Relaxed structures from a DFT study of these cases:
- the reaction O-H* + MoO2Cl2 → O-MoO2Cl* + HCl at a full inhibitor layer of hexamethyldisilazane (bound by SiMe3(NHSiMe3) + H* → SiC3H9* + SiC3H11N; 2.8 per nm²), less one molecule per cell, on amorphous SiO2 with 4.1 OH per nm²
- MoO2Cl2 adsorbed on a full inhibitor layer of hexamethyldisilazane (bound by SiMe3(NHSiMe3) + H* → SiC3H9* + SiC3H11N; 2.8 per nm²), less one molecule per cell, on amorphous SiO2 with 4.1 OH per nm²
- the reaction O-[C3H9Si]* + MoO2Cl2 → O-MoO2Cl* + [C3H9Si]Cl at a full inhibitor layer of hexamethyldisilazane (bound by SiMe3(NHSiMe3) + H* → SiC3H9* + SiC3H11N; 2.8 per nm²), less one molecule per cell, on amorphous SiO2 with 4.1 OH per nm²
- the reaction O-H* + MoO2Cl2 → O-MoO2Cl* + HCl at a full inhibitor layer of hexamethyldisilazane (bound by SiMe3(NHSiMe3) + H* → SiC3H9* + SiC3H11N; 2.8 per nm²) on amorphous SiO2 with 4.1 OH per nm²
- MoO2Cl2 adsorbed on a full inhibitor layer of hexamethyldisilazane (bound by SiMe3(NHSiMe3) + H* → SiC3H9* + SiC3H11N; 2.8 per nm²) on amorphous SiO2 with 4.1 OH per nm²
- the reaction O-[C3H9Si]* + MoO2Cl2 → O-MoOCl2(O[C3H9Si])* at a full inhibitor layer of hexamethyldisilazane (bound by SiMe3(NHSiMe3) + H* → SiC3H9* + SiC3H11N; 2.8 per nm²) on amorphous SiO2 with 4.1 OH per nm²

They can include metastable forms and reference structures, such as a clean host or a free molecule. Learned potentials proposed many of the starting structures, and made any amorphous part.

A slab (C12Cl2H44MoO62Si33), relaxed in r2SCAN+rVV10 with the first 34 atoms held:
154
Lattice="12.0481 0 0 -0.1842 12.0409 0 0 0 30" pbc="T T F"
H 6.495 8.504 6
H 1.397 2.37 6.221
H 5.891 4.253 6.189
H 11.44 11.547 6.235
O 0.269 11.591 6.618
O 0.771 2.226 6.933
O 8.161 3.645 7.092
H 10.633 4.226 7.212
Si 6.606 3.958 7.436
Si 6.571 8.685 7.449
Si 0.771 0.764 7.654
O 7.192 10.182 7.744
H 2.94 4.14 7.884
Si 9.444 3.98 8.027
O 5.941 2.668 8.148
O 7.549 7.546 8.092
O 5.076 8.57 8.086
O 2.237 0.405 8.21
O 6.488 5.182 8.481
O 9.145 0.083 8.704
O 11.695 0.874 8.784
O 9.067 5.368 8.81
O 3.884 10.753 8.875
O 9.703 2.679 8.951
Si 7.654 6.183 8.968
Si 7.948 10.878 9.001
Si 3.326 0.06 9.346
Si 10.2 1.178 9.301
Si 4.285 9.267 9.312
O 8.806 9.659 9.647
O 2.968 8.441 9.835
O 6.863 11.426 10.101
O 5.329 9.28 10.562
O 2.308 11.819 10.685
Si 3.004 4.297 9.328
O 2.996 5.892 9.461
O 4.468 1.166 9.664
Si 5.356 2.522 9.662
O 4.373 3.75 9.985
O 1.797 3.591 10.149
O 7.304 6.459 10.51
Si 2.852 7.023 10.574
O 6.528 2.653 10.782
O 10.326 1.092 10.906
Si 9.207 9.478 11.214
O 1.412 6.792 11.293
O 11.728 3.271 11.545
O 10.689 10.006 11.501
O 4.142 7.038 11.564
Si 1.295 3.31 11.666
O 9.019 7.962 11.729
Si 7.11 11.479 11.723
O 9.036 3.173 11.764
Si 10.446 2.362 11.92
Si 7.68 7.074 11.94
Si 4.98 8.396 11.919
Si 7.584 2.47 11.997
Si 1.984 0.291 12.122
O 7.88 0.886 12.077
O 8.21 10.379 12.095
O 1.962 1.923 12.218
O 0.292 11.842 12.335
O 6.424 7.948 12.504
O 1.702 4.567 12.643
Si 1.176 6.108 12.748
Si 11.401 10.632 12.808
O 5.922 11.212 12.796
O 3.996 9.245 12.88
O 7.988 5.893 12.99
O 2.703 11.583 13.239
O 11.704 6.093 13.344
O 10.742 1.84 13.411
O 0.239 9.395 13.363
O 7.07 2.885 13.481
O 1.913 7.18 13.738
O 10.37 11.278 13.9
Si 3.355 10.274 13.952
O 4.605 5.981 14.181
Si 1.128 8.479 14.356
Si 5.917 11.367 14.438
Si 10.26 0.745 14.496
Si 8.522 5.657 14.491
O 9.161 4.181 14.654
O 6.129 0.889 14.81
O 8.711 1.094 14.787
Si 7.343 1.966 14.819
Si 11.265 6.484 14.876
O 9.664 6.755 14.87
O 2.284 9.473 14.894
O 4.481 10.828 14.944
H 9.975 4.119 15.171
O 5.628 8.238 15.185
O 7.087 10.588 15.216
H 2.079 0.353 15.359
H 4.634 4.035 15.358
O 0.043 7.805 15.372
O 7.223 5.866 15.481
Mo 5.495 6.591 15.464
H 4.16 2.412 15.735
O 11.076 0.939 15.864
O 11.581 5.253 15.872
H 1.802 1.963 15.993
H 11.591 10.116 16.086
O 7.208 2.773 16.203
C 4.452 3.36 16.196
C 1.819 0.905 16.263
H 9.367 8.936 16.368
H 3.6 3.735 16.761
H 8.024 7.876 16.783
Si 7.364 10.296 16.831
Si 0.17 0.366 16.922
H 2.625 0.75 16.986
C 8.49 8.836 17.01
C -0.153 10.555 17.036
H 9.271 11.798 17.231
Si 5.937 2.983 17.255
H 10.19 2.989 17.342
H 0.802 10.107 17.321
H 7.973 0.663 17.446
Cl 4.295 6.51 17.396
H 4.921 10.55 17.366
H 5.256 0.623 17.536
H 1.414 3.476 17.535
Si 11.556 5.071 17.54
H 9.191 4.414 17.614
C 8.253 11.734 17.612
H 5.468 8.939 17.713
H 1.935 5.146 17.766
C 5.765 9.989 17.765
H 11.151 10.254 17.778
C 10.131 3.931 17.893
C 1.171 4.414 18.035
H 10.333 7.169 18.012
H 8.834 8.798 18.048
H 6.887 5.168 18.075
H 0.026 7.426 18.128
C 5.488 1.448 18.21
C 11.27 6.72 18.346
C 6.498 4.244 18.502
C 11.903 1.052 18.624
H 0.032 2.122 18.712
H 8.312 11.562 18.691
H 4.582 1.665 18.785
H 5.886 10.278 18.813
H 10.879 0.85 18.945
H 6.254 1.12 18.913
H 10.07 3.689 18.957
H 7.303 3.797 19.092
H 1.232 4.249 19.114
H 5.693 4.507 19.19
H 0.527 0.546 19.325
H 11.209 6.598 19.431
H 6.301 8.181 19.405
Cl 6.972 7.523 20.28

A slab (C12ClH43MoO62Si33), relaxed in r2SCAN+rVV10 with the first 34 atoms held:
152
Lattice="12.0481 0 0 -0.1842 12.0409 0 0 0 30" pbc="T T F"
H 6.495 8.504 6
H 1.397 2.37 6.221
H 5.891 4.253 6.189
H 11.44 11.547 6.235
O 0.269 11.591 6.618
O 0.771 2.226 6.933
O 8.161 3.645 7.092
H 10.633 4.226 7.212
Si 6.606 3.958 7.436
Si 6.571 8.685 7.449
Si 0.771 0.764 7.654
O 7.192 10.182 7.744
H 2.94 4.14 7.884
Si 9.444 3.98 8.027
O 5.941 2.668 8.148
O 7.549 7.546 8.092
O 5.076 8.57 8.086
O 2.237 0.405 8.21
O 6.488 5.182 8.481
O 9.145 0.083 8.704
O 11.695 0.874 8.784
O 9.067 5.368 8.81
O 3.884 10.753 8.875
O 9.703 2.679 8.951
Si 7.654 6.183 8.968
Si 7.948 10.878 9.001
Si 3.326 0.06 9.346
Si 10.2 1.178 9.301
Si 4.285 9.267 9.312
O 8.806 9.659 9.647
O 2.968 8.441 9.835
O 6.863 11.426 10.101
O 5.329 9.28 10.562
O 2.308 11.819 10.685
Si 3.005 4.297 9.327
O 2.997 5.893 9.46
O 4.468 1.166 9.663
Si 5.356 2.522 9.662
O 4.372 3.75 9.985
O 1.796 3.593 10.148
O 7.303 6.458 10.51
Si 2.853 7.022 10.573
O 6.528 2.652 10.783
O 10.326 1.092 10.906
Si 9.206 9.476 11.213
O 1.413 6.789 11.291
O 11.727 3.272 11.543
O 10.69 10.002 11.501
O 4.143 7.038 11.563
Si 1.295 3.31 11.664
O 9.018 7.96 11.729
Si 7.11 11.478 11.724
O 9.035 3.173 11.763
Si 10.446 2.363 11.919
Si 7.678 7.074 11.941
Si 4.979 8.397 11.919
Si 7.584 2.469 11.997
Si 1.982 0.29 12.122
O 7.879 0.885 12.078
O 8.211 10.378 12.094
O 1.959 1.922 12.217
O 0.29 11.839 12.331
O 6.423 7.949 12.504
O 1.703 4.565 12.643
Si 1.178 6.106 12.747
Si 11.399 10.631 12.807
O 5.924 11.206 12.799
O 3.993 9.247 12.878
O 7.983 5.895 12.994
O 2.698 11.583 13.241
O 11.706 6.089 13.342
O 10.743 1.843 13.409
O 0.236 9.394 13.368
O 7.07 2.884 13.481
O 1.914 7.179 13.737
O 10.369 11.28 13.898
Si 3.353 10.275 13.951
O 4.62 5.978 14.167
Si 1.128 8.477 14.357
Si 5.919 11.362 14.441
Si 10.264 0.747 14.495
Si 8.515 5.659 14.494
O 9.15 4.18 14.661
O 6.134 0.886 14.807
O 8.716 1.097 14.792
Si 7.345 1.965 14.819
Si 11.266 6.478 14.873
O 9.666 6.751 14.869
O 2.284 9.471 14.894
O 4.478 10.831 14.943
H 9.972 4.118 15.165
O 5.615 8.245 15.18
O 7.084 10.582 15.223
H 4.615 4.013 15.348
O 0.045 7.798 15.373
H 2.139 0.285 15.453
O 7.221 5.877 15.489
Mo 5.488 6.598 15.461
H 4.142 2.385 15.719
O 11.09 0.939 15.858
O 11.582 5.245 15.868
H 1.813 1.921 15.992
H 11.546 10.115 16.077
O 7.199 2.77 16.203
C 4.432 3.332 16.181
C 1.828 0.878 16.314
H 9.401 8.932 16.366
H 3.58 3.705 16.749
H 8.052 7.864 16.737
Si 7.367 10.269 16.835
Si 0.16 0.349 16.931
C 8.512 8.819 16.988
C 11.874 10.538 17.027
H 2.6 0.77 17.081
Si 5.916 2.958 17.242
H 4.889 10.15 17.221
H 9.27 11.789 17.211
H 0.785 10.08 17.282
H 10.185 2.976 17.357
Cl 4.248 6.501 17.362
H 5.263 0.58 17.533
H 7.964 0.634 17.457
H 1.395 3.446 17.521
Si 11.55 5.056 17.534
H 9.177 4.401 17.58
C 8.261 11.71 17.609
H 1.928 5.103 17.813
C 5.791 9.921 17.788
H 11.145 10.23 17.78
C 10.114 3.93 17.886
C 1.15 4.372 18.041
H 10.368 7.181 18.003
H 8.836 8.768 18.032
H 6.849 5.146 18.06
H 0.064 7.396 18.129
H 5.739 8.866 18.063
C 5.487 1.417 18.197
C 11.292 6.709 18.343
C 6.452 4.229 18.496
C 11.866 1.026 18.632
H 0.018 2.09 18.736
H 5.766 10.502 18.713
H 8.339 11.535 18.687
H 4.581 1.625 18.776
H 10.829 0.844 18.924
H 6.261 1.107 18.899
H 10.037 3.71 18.954
H 7.244 3.786 19.106
H 1.183 4.176 19.116
H 5.63 4.497 19.162
H 0.459 0.495 19.343
H 11.223 6.588 19.428

A slab (C12Cl2H44MoO62Si33), relaxed in r2SCAN+rVV10 with the first 34 atoms held:
154
Lattice="12.0481 0 0 -0.1842 12.0409 0 0 0 30" pbc="T T F"
H 6.495 8.504 6
H 1.397 2.37 6.221
H 5.891 4.253 6.189
H 11.44 11.547 6.235
O 0.269 11.591 6.618
O 0.771 2.226 6.933
O 8.161 3.645 7.092
H 10.633 4.226 7.212
Si 6.606 3.958 7.436
Si 6.571 8.685 7.449
Si 0.771 0.764 7.654
O 7.192 10.182 7.744
H 2.94 4.14 7.884
Si 9.444 3.98 8.027
O 5.941 2.668 8.148
O 7.549 7.546 8.092
O 5.076 8.57 8.086
O 2.237 0.405 8.21
O 6.488 5.182 8.481
O 9.145 0.083 8.704
O 11.695 0.874 8.784
O 9.067 5.368 8.81
O 3.884 10.753 8.875
O 9.703 2.679 8.951
Si 7.654 6.183 8.968
Si 7.948 10.878 9.001
Si 3.326 0.06 9.346
Si 10.2 1.178 9.301
Si 4.285 9.267 9.312
O 8.806 9.659 9.647
O 2.968 8.441 9.835
O 6.863 11.426 10.101
O 5.329 9.28 10.562
O 2.308 11.819 10.685
Si 3.012 4.294 9.327
O 3.033 5.89 9.465
O 4.479 1.159 9.667
Si 5.366 2.517 9.666
O 4.373 3.737 9.993
O 1.79 3.588 10.129
O 7.327 6.434 10.533
Si 2.859 7.02 10.574
O 6.546 2.662 10.788
O 10.34 1.09 10.906
Si 9.207 9.489 11.206
O 1.419 6.766 11.28
O 10.688 10.046 11.419
O 11.78 3.227 11.621
O 4.134 7.045 11.593
Si 1.348 3.302 11.666
O 9.036 7.972 11.698
Si 7.107 11.48 11.723
O 9.085 3.174 11.76
Si 4.979 8.407 11.924
Si 10.479 2.331 11.951
Si 7.635 2.469 11.974
Si 7.699 7.088 11.957
Si 1.983 0.307 12.11
O 7.905 0.882 12.053
O 8.194 10.367 12.1
O 2.04 1.931 12.209
O 0.267 11.919 12.285
O 6.426 7.976 12.504
O 1.821 4.554 12.61
Si 1.223 6.066 12.737
Si 11.438 10.642 12.713
O 5.907 11.256 12.799
O 4.016 9.261 12.904
O 8.043 6.032 13.123
O 0.373 9.429 13.138
O 2.664 11.585 13.236
O 11.775 5.941 13.35
O 10.678 1.79 13.453
O 7.182 2.858 13.491
O 1.919 7.173 13.719
O 10.4 11.196 13.838
Si 3.3 10.277 13.946
Si 1.092 8.492 14.241
Si 5.846 11.37 14.442
Si 10.261 0.623 14.5
H 7.541 8.651 14.601
Si 8.343 6.471 14.676
O 6.119 0.89 14.85
O 8.686 0.908 14.792
Si 7.392 1.879 14.783
Si 11.433 6.348 14.905
O 8.255 8.065 14.875
O 2.229 9.466 14.862
O 4.405 10.853 14.95
O 9.865 6.14 15.086
O 11.925 7.909 15.141
O 6.922 10.451 15.211
H 2.046 0.818 15.345
H 7.194 4.732 15.467
O 7.324 5.671 15.655
O 11.036 0.725 15.885
O 0.226 5.495 15.985
H 1.488 2.331 16.055
O 7.38 2.841 16.087
H 4.419 2.923 16.125
H 4.828 4.648 16.205
C 1.712 1.283 16.276
H -0.128 10.092 16.254
H 3.194 4.1 16.591
C 4.253 3.849 16.681
H 5.136 8.488 16.748
H 9.311 9.536 16.749
Cl 10.027 3.606 16.8
H 2.995 6.514 16.933
H 2.022 7.986 16.939
Si 6.947 10.155 16.88
Si 0.209 0.425 16.959
H 2.554 1.252 16.972
H 6.685 7.655 16.961
C 0.266 10.625 17.12
C 6.11 8.533 17.246
H 1.318 10.359 17.23
H 9.128 11.218 17.282
H 6.307 0.436 17.428
C 2.183 7.034 17.447
C 8.728 10.207 17.384
Si 0.622 6.017 17.529
H 4.857 11.262 17.591
H 11.099 7.941 17.657
C 5.92 11.457 17.75
Mo 8.084 2.979 17.867
H 1.335 3.688 18.049
H 11.774 10.25 17.992
H 10.338 6.441 18.214
C 11.263 7.021 18.22
H 5.92 8.481 18.323
O 8.502 1.454 18.376
O 6.358 3.166 18.431
H 8.855 9.897 18.424
Si 4.747 3.668 18.462
H 2.529 7.272 18.457
C 11.769 1.053 18.638
C 0.879 4.514 18.596
H 11.514 2.11 18.652
H 5.258 6.053 18.818
H 6.119 11.407 18.824
H 4.051 1.344 18.893
H 10.91 0.491 19.009
H 11.97 4.166 18.987
H 0.547 0.892 19.339
H 11.471 7.297 19.258
C 3.868 2.308 19.373
H 2.79 2.475 19.408
C 4.763 5.271 19.398
H 1.515 4.752 19.452
Cl 8.739 4.402 19.571
H 3.749 5.606 19.619
H 5.297 5.155 20.343
H 4.234 2.244 20.4

A slab (C9Cl2H36MoO62Si32), relaxed in r2SCAN+rVV10 with the first 34 atoms held:
142
Lattice="12.0481 0 0 -0.1842 12.0409 0 0 0 27.5" pbc="T T F"
H 6.495 8.504 6
H 1.397 2.37 6.221
H 5.891 4.253 6.189
H 11.44 11.547 6.235
O 0.269 11.591 6.618
O 0.771 2.226 6.933
O 8.161 3.645 7.092
H 10.633 4.226 7.212
Si 6.606 3.958 7.436
Si 6.571 8.685 7.449
Si 0.771 0.764 7.654
O 7.192 10.182 7.743
H 2.94 4.14 7.884
Si 9.444 3.98 8.027
O 5.941 2.668 8.148
O 7.549 7.546 8.092
O 5.076 8.57 8.086
O 2.237 0.405 8.21
O 6.488 5.182 8.481
O 9.145 0.083 8.704
O 11.695 0.874 8.784
O 9.067 5.368 8.81
O 3.884 10.753 8.875
O 9.703 2.679 8.951
Si 7.654 6.183 8.968
Si 7.948 10.878 9
Si 3.326 0.06 9.347
Si 10.2 1.178 9.301
Si 4.285 9.267 9.312
O 8.806 9.659 9.647
O 2.968 8.441 9.835
O 6.863 11.426 10.101
O 5.329 9.28 10.562
O 2.308 11.819 10.685
Si 3.012 4.303 9.33
O 3.025 5.898 9.465
O 4.471 1.163 9.661
Si 5.359 2.517 9.659
O 4.376 3.744 9.989
O 1.799 3.615 10.158
O 7.283 6.455 10.512
Si 2.855 7.024 10.58
O 6.543 2.641 10.765
O 10.339 1.094 10.906
Si 9.212 9.477 11.21
O 1.414 6.785 11.29
O 10.698 10.001 11.484
O 11.74 3.268 11.563
O 4.135 7.042 11.592
O 9.051 3.182 11.749
Si 1.306 3.323 11.677
O 9.007 7.958 11.701
Si 7.117 11.478 11.72
Si 10.456 2.361 11.924
Si 7.669 7.077 11.938
Si 4.974 8.409 11.921
Si 7.608 2.462 11.969
Si 1.996 0.299 12.129
O 7.909 0.879 12.065
O 8.203 10.365 12.089
O 1.978 1.933 12.213
O 0.305 11.846 12.347
O 6.412 7.96 12.531
O 1.706 4.579 12.658
Si 1.186 6.125 12.762
Si 11.394 10.638 12.799
O 5.918 11.229 12.783
O 4.001 9.263 12.882
O 7.982 5.937 13.029
O 2.735 11.624 13.254
O 10.701 1.857 13.428
O 7.094 2.874 13.449
O 11.722 6.122 13.368
O 0.237 9.405 13.36
O 1.938 7.21 13.723
O 10.309 11.291 13.824
Si 3.364 10.299 13.954
Si 1.151 8.507 14.353
Si 5.935 11.337 14.43
Si 10.228 0.73 14.493
Si 8.335 6.154 14.603
H 4.345 3.329 14.702
O 9.674 7.077 14.684
O 6.106 0.861 14.819
O 8.685 1.128 14.825
Si 7.291 1.95 14.788
H 5.12 4.916 14.773
Si 11.208 6.636 14.838
H 6.592 7.508 14.818
O 2.294 9.504 14.883
O 4.52 10.764 14.956
O 7.114 10.519 15.139
O 7.084 6.865 15.34
C 4.614 4.153 15.369
O 8.776 4.803 15.371
O 0.089 7.847 15.391
H 8.126 4.153 15.725
H 3.685 4.583 15.75
O 11.055 0.797 15.84
H 10.499 4.887 15.941
O 11.324 5.423 15.949
H 1.9 2.095 16.011
O 7.098 2.924 16.069
H 9.922 10.316 16.346
H 0.581 3.211 16.364
H 9.313 8.663 16.357
H 1.505 11.271 16.396
C 1.148 2.366 16.758
Si 5.677 3.55 16.772
C 9.223 9.635 16.837
Si 7.5 10.298 16.767
Si 0.035 0.922 17.129
H 4.487 1.385 17.12
H 6.24 8.17 17.119
H 8.37 0.591 17.349
H 0.216 10.514 17.338
C 0.849 11.402 17.257
H 6.77 5.692 17.407
Cl 1.825 5.892 17.42
H 5.226 9.592 17.413
C 6.23 9.176 17.535
H 6.629 0.358 17.552
H 1.677 2.708 17.65
C 4.797 2.231 17.738
C 7.419 11.925 17.668
C 6.253 4.883 17.922
H 9.54 9.518 17.876
O 10.708 7.023 18.114
H 1.485 11.434 18.146
H 3.896 2.677 18.167
O 10.852 4.288 18.243
Mo 11.749 5.716 18.297
H 5.395 5.32 18.441
H 10.303 1.919 18.541
H 5.404 1.86 18.565
H 6.422 9.091 18.608
C 11.05 1.133 18.658
H 6.924 4.469 18.68
H 7.564 11.74 18.736
H 10.534 0.199 18.895
H 11.673 1.398 19.516
Cl 0.335 5.816 20.466

A slab (C9Cl2H36MoO62Si32), relaxed in r2SCAN+rVV10 with the first 34 atoms held:
142
Lattice="12.0481 0 0 -0.1842 12.0409 0 0 0 27.5" pbc="T T F"
H 6.495 8.504 6
H 1.397 2.37 6.221
H 5.891 4.253 6.189
H 11.44 11.547 6.235
O 0.269 11.591 6.618
O 0.771 2.226 6.933
O 8.161 3.645 7.092
H 10.633 4.226 7.212
Si 6.606 3.958 7.436
Si 6.571 8.685 7.449
Si 0.771 0.764 7.654
O 7.192 10.182 7.743
H 2.94 4.14 7.884
Si 9.444 3.98 8.027
O 5.941 2.668 8.148
O 7.549 7.546 8.092
O 5.076 8.57 8.086
O 2.237 0.405 8.21
O 6.488 5.182 8.481
O 9.145 0.083 8.704
O 11.695 0.874 8.784
O 9.067 5.368 8.81
O 3.884 10.753 8.875
O 9.703 2.679 8.951
Si 7.654 6.183 8.968
Si 7.948 10.878 9
Si 3.326 0.06 9.347
Si 10.2 1.178 9.301
Si 4.285 9.267 9.312
O 8.806 9.659 9.647
O 2.968 8.441 9.835
O 6.863 11.426 10.101
O 5.329 9.28 10.562
O 2.308 11.819 10.685
Si 3.017 4.301 9.326
O 3.057 5.898 9.442
O 4.472 1.159 9.66
Si 5.357 2.513 9.655
O 4.374 3.736 9.993
O 1.797 3.622 10.149
O 7.289 6.448 10.517
Si 2.869 7.016 10.56
O 6.545 2.632 10.755
O 10.339 1.096 10.907
O 1.42 6.767 11.241
Si 9.21 9.478 11.213
O 11.735 3.275 11.549
O 10.687 10.015 11.518
O 4.143 7.035 11.58
O 9.041 3.185 11.739
Si 1.303 3.324 11.666
O 9.007 7.958 11.7
Si 7.111 11.474 11.72
Si 10.45 2.373 11.914
Si 7.669 7.079 11.942
Si 4.97 8.406 11.918
Si 7.602 2.46 11.962
Si 1.994 0.288 12.132
O 7.9 0.877 12.075
O 8.196 10.362 12.092
O 1.96 1.923 12.194
O 0.318 11.807 12.396
O 6.412 7.971 12.526
O 1.709 4.582 12.64
Si 1.185 6.131 12.719
O 5.913 11.214 12.784
O 3.989 9.253 12.877
Si 11.364 10.635 12.853
O 7.973 5.964 13.062
O 11.718 6.161 13.291
O 2.753 11.625 13.253
O 10.686 1.884 13.424
O 7.072 2.882 13.433
O 0.128 9.374 13.468
O 1.943 7.227 13.667
O 10.286 11.331 13.862
Si 3.352 10.284 13.953
Si 1.125 8.465 14.37
Si 5.925 11.329 14.429
Si 10.203 0.78 14.505
H 4.307 3.412 14.461
H 5.237 4.911 14.553
Si 8.32 6.224 14.635
O 9.712 7.06 14.711
O 6.08 0.858 14.798
O 8.659 1.175 14.839
Si 7.249 1.966 14.777
Si 11.227 6.514 14.821
H 6.664 7.696 14.772
H 1.908 1.736 14.91
O 2.256 9.505 14.869
H 0.804 3.122 15.028
O 4.519 10.732 14.959
C 4.609 4.225 15.128
O 7.123 10.547 15.153
O 7.108 7.046 15.327
H 3.704 4.762 15.42
O 0.159 7.691 15.434
O 8.64 4.874 15.455
C 1.377 2.392 15.604
H 7.965 4.218 15.736
O 11.314 5.206 15.762
O 11.018 0.887 15.869
H 10.442 4.783 15.855
O 6.989 2.942 16.046
H 2.126 2.953 16.166
H 9.286 8.634 16.374
H 9.974 10.257 16.377
Si 5.516 3.581 16.617
Si 0.264 1.443 16.747
H 1.288 11.32 16.677
H 4.312 1.415 16.838
Si 7.539 10.35 16.774
O 1.942 5.534 16.872
C 9.234 9.609 16.853
H 6.099 8.336 17.093
H 6.498 5.75 17.327
H 8.568 0.592 17.359
H 6.809 0.505 17.525
C 4.574 2.243 17.5
C 0.928 11.99 17.462
C 6.231 9.302 17.581
H 5.272 9.826 17.568
H 11.194 3.435 17.715
C 7.555 11.991 17.661
C 5.986 4.919 17.813
H 3.647 2.664 17.9
Cl 2.604 8.499 17.95
H 9.526 9.49 17.901
H 1.974 0.239 18.069
C 11.653 2.526 18.108
H 0.246 11.422 18.1
Mo 1.64 6.49 18.218
H 5.142 1.849 18.346
H 5.088 5.317 18.296
H 6.633 4.526 18.602
H 6.491 9.113 18.626
H 10.908 1.998 18.709
Cl 11.498 6.634 18.714
H 7.658 11.795 18.733
H 0.413 2.832 18.78
O 2.404 5.716 19.495

A slab (C9Cl2H36MoO62Si32), relaxed in r2SCAN+rVV10 with the first 34 atoms held:
142
Lattice="12.0481 0 0 -0.1842 12.0409 0 0 0 27.5" pbc="T T F"
H 6.495 8.504 6
H 1.397 2.37 6.221
H 5.891 4.253 6.189
H 11.44 11.547 6.235
O 0.269 11.591 6.618
O 0.771 2.226 6.933
O 8.161 3.645 7.092
H 10.633 4.226 7.212
Si 6.606 3.958 7.436
Si 6.571 8.685 7.449
Si 0.771 0.764 7.654
O 7.192 10.182 7.743
H 2.94 4.14 7.884
Si 9.444 3.98 8.027
O 5.941 2.668 8.148
O 7.549 7.546 8.092
O 5.076 8.57 8.086
O 2.237 0.405 8.21
O 6.488 5.182 8.481
O 9.145 0.083 8.704
O 11.695 0.874 8.784
O 9.067 5.368 8.81
O 3.884 10.753 8.875
O 9.703 2.679 8.951
Si 7.654 6.183 8.968
Si 7.948 10.878 9
Si 3.326 0.06 9.347
Si 10.2 1.178 9.301
Si 4.285 9.267 9.312
O 8.806 9.659 9.647
O 2.968 8.441 9.835
O 6.863 11.426 10.101
O 5.329 9.28 10.562
O 2.308 11.819 10.685
Si 3.013 4.303 9.327
O 3.048 5.9 9.445
O 4.473 1.159 9.661
Si 5.356 2.515 9.656
O 4.371 3.737 9.994
O 1.792 3.624 10.149
O 7.294 6.453 10.518
Si 2.865 7.018 10.565
O 6.543 2.639 10.757
O 10.337 1.101 10.908
Si 9.214 9.48 11.211
O 1.417 6.771 11.251
O 10.694 10.023 11.493
O 11.735 3.276 11.557
O 4.143 7.034 11.58
Si 1.303 3.328 11.669
O 9.013 7.962 11.707
Si 7.114 11.474 11.72
O 9.039 3.185 11.755
Si 10.45 2.373 11.921
Si 7.676 7.077 11.946
Si 4.974 8.403 11.918
Si 7.597 2.463 11.967
Si 2.001 0.298 12.131
O 7.896 0.88 12.071
O 8.203 10.366 12.091
O 1.971 1.932 12.197
O 0.321 11.828 12.386
O 6.413 7.961 12.531
O 1.712 4.584 12.645
Si 1.184 6.132 12.729
Si 11.376 10.642 12.825
O 5.92 11.21 12.788
O 3.989 9.254 12.872
O 7.991 5.95 13.051
O 11.722 6.147 13.316
O 2.763 11.635 13.251
O 10.694 1.876 13.428
O 7.053 2.875 13.438
O 0.163 9.385 13.416
O 1.945 7.227 13.676
O 10.291 11.317 13.84
Si 3.359 10.291 13.948
Si 1.131 8.484 14.353
Si 5.935 11.319 14.435
Si 10.199 0.76 14.494
Si 8.35 6.15 14.629
H 4.256 3.443 14.682
O 9.714 7.027 14.727
O 6.077 0.847 14.811
O 8.653 1.156 14.816
Si 7.246 1.954 14.778
H 5.101 4.991 14.839
Si 11.246 6.538 14.846
H 6.633 7.545 14.829
O 2.259 9.521 14.863
H 1.868 1.625 14.962
O 4.528 10.72 14.958
O 7.136 10.537 15.153
H 0.92 3.095 15.262
C 4.558 4.219 15.39
O 8.727 4.781 15.394
O 7.114 6.902 15.362
O 0.139 7.755 15.412
C 1.422 2.249 15.74
H 8.047 4.157 15.726
H 3.644 4.671 15.785
O 10.996 0.845 15.867
H 10.618 4.756 15.927
O 11.426 5.287 15.853
O 7.018 2.918 16.061
H 2.234 2.655 16.343
H 9.999 10.201 16.332
H 9.29 8.587 16.378
H 1.221 11.14 16.608
Si 0.245 1.283 16.802
Si 5.596 3.524 16.769
C 9.259 9.574 16.834
Si 7.569 10.33 16.768
H 4.443 1.333 17.012
H 6.213 8.275 17.141
Cl 3.114 7.423 17.155
H 8.613 0.567 17.332
C 0.845 11.757 17.429
H 6.859 0.481 17.544
H 6.622 5.675 17.457
H 5.289 9.74 17.509
C 6.273 9.27 17.582
C 4.713 2.16 17.673
C 7.607 11.968 17.657
H 11.218 3.245 17.869
H 9.563 9.476 17.88
C 6.172 4.821 17.965
H 0.13 11.157 17.998
H 3.792 2.565 18.103
O 1.885 4.597 18.053
H 1.692 11.98 18.084
C 11.617 2.288 18.213
H 5.313 1.769 18.496
H 5.332 5.193 18.557
Mo 1.859 6.198 18.56
H 6.504 9.149 18.644
H 10.815 1.746 18.72
H 6.904 4.404 18.662
H 7.739 11.773 18.726
Cl 11.803 6.945 18.815
H 0.348 2.506 18.947
O 2.606 6.224 20.06
